Relaxed crystal structures

BaMnBiF (P4/nmm), relaxed in r2SCAN:
{"group": "P4/nmm", "origin": 2, "cell": {"a": 4.547, "c": 9.923}, "sites": [["Ba", "2c", 0.25, 0.25, 0.3584], ["Mn", "2a", 0.75, 0.25, 0], ["Bi", "2c", 0.25, 0.25, 0.8277], ["F", "2b", 0.75, 0.25, 0.5]]}

CaMnPF (P4/nmm), relaxed in r2SCAN:
{"group": "P4/nmm", "origin": 2, "cell": {"a": 3.914, "c": 8.531}, "sites": [["Ca", "2c", 0.25, 0.25, 0.3502], ["Mn", "2a", 0.75, 0.25, 0], ["P", "2c", 0.25, 0.25, 0.833], ["F", "2b", 0.75, 0.25, 0.5]]}

BaMnPF (P4/nmm), relaxed in r2SCAN:
{"group": "P4/nmm", "origin": 2, "cell": {"a": 4.166, "c": 9.523}, "sites": [["Ba", "2c", 0.25, 0.25, 0.3329], ["Mn", "2a", 0.75, 0.25, 0], ["P", "2c", 0.25, 0.25, 0.8593], ["F", "2b", 0.75, 0.25, 0.5]]}

SrMnBiF (P4/nmm), relaxed in r2SCAN:
{"group": "P4/nmm", "origin": 2, "cell": {"a": 4.382, "c": 9.607}, "sites": [["Sr", "2c", 0.25, 0.25, 0.3685], ["Mn", "2a", 0.75, 0.25, 0], ["Bi", "2c", 0.25, 0.25, 0.8151], ["F", "2b", 0.75, 0.25, 0.5]]}
